Relaxed surfaces of Yb2CO2N2 (P-3m1)

Miller indices refer to the conventional cell with roughly a = 3.8 Å, c = 8.3 Å. A slab's termination, or an adsorbate's site, needn't be the most stable one. Unless it was free, the lattice is the bulk crystal's, which may come from another functional.

A (01-11) slab (4 C, 8 N, 8 O and 8 Yb atoms, net moment 8 μB), relaxed in r2SCAN:
28
Lattice="3.6382 0 0 -1.8191 8.6657 0 0 0 25.6252" pbc="T T F"
O 1.819 4.499 7.665
N 0 1.007 8.222
Yb 0 5.491 8.365
C 1.819 8.461 8.416
N 1.819 7.247 8.635
Yb 1.819 2.578 8.65
O 0 3.539 9.377
O 0 5.913 10.509
N 1.819 2.265 11.117
Yb 1.819 6.898 11.225
C 1.819 1.065 11.364
Yb 0 3.91 11.513
N 0 8.534 11.615
O 1.819 4.885 12.217
O 1.819 7.218 13.409
N 0 3.569 14.011
Yb 0 8.192 14.113
C 0 2.371 14.261
Yb 1.819 5.205 14.4
N 0 1.172 14.508
O 0 6.19 15.116
O 0 8.564 16.249
Yb 0 0.858 16.975
N 1.819 4.855 16.99
C 1.819 3.641 17.209
Yb 0 6.612 17.261
N 1.819 2.43 17.403
O 1.819 7.604 17.961

A (0001) slab (2 C, 4 N, 4 O and 4 Yb atoms, net moment 4 μB), relaxed in r2SCAN:
14
Lattice="3.6382 0 0 -1.8191 3.1507 0 0 0 29.7308" pbc="T T F"
O 0 2.1 7.582
Yb 1.819 1.05 8.221
N 0 0 9.603
C 0 0 10.831
N 0 0 12.057
Yb 0 2.1 13.434
O 1.819 1.05 14.039
O 0 2.1 15.692
Yb 1.819 1.05 16.296
N 0 0 17.674
C 0 0 18.9
N 0 0 20.127
Yb 0 2.1 21.51
O 1.819 1.05 22.149
